Relaxed crystal structures

CuPtSbSe3 (P21), relaxed in r2SCAN:
{"group": "P2_1", "cell": {"a": 6.142, "b": 6.285, "c": 6.413, "beta": 89.88}, "sites": [["Cu", "2a", -0.0024, 0, 0.7142], ["Pt", "2a", 0.4991, -0.0255, 0.2489], ["Sb", "2a", 0.3703, 0.358, 0.131], ["Se", "2a", 0.6216, 0.5911, 0.3707], ["Se", "2a", 0.1201, 0.5926, 0.6496], ["Se", "2a", 0.8827, 0.3635, 0.8554]]}

CuRhTeSe3 (Pc), relaxed in r2SCAN:
{"group": "Pc", "cell": {"a": 6.191, "b": 6.219, "c": 6.258, "beta": 90.82}, "sites": [["Cu", "2a", 0.99, 0.7445, 0], ["Rh", "2a", 0.5052, 0.7459, 0.488], ["Te", "2a", 0.382, 0.1301, 0.3664], ["Se", "2a", 0.618, 0.3751, 0.6163], ["Se", "2a", 0.1174, 0.3595, 0.8819], ["Se", "2a", 0.8805, 0.1414, 0.0983]]}

CuPdTeSe3 (Pc), relaxed in r2SCAN:
{"group": "Pc", "cell": {"a": 7.198, "b": 6.008, "c": 6.118, "beta": 89.44}, "sites": [["Cu", "2a", 0.99, 0.7409, 0], ["Pd", "2a", 0.5412, 0.7485, 0.4893], ["Te", "2a", 0.4143, 0.1376, 0.3713], ["Se", "2a", 0.6367, 0.3675, 0.6121], ["Se", "2a", 0.0916, 0.3695, 0.8737], ["Se", "2a", 0.9319, 0.1308, 0.1153]]}
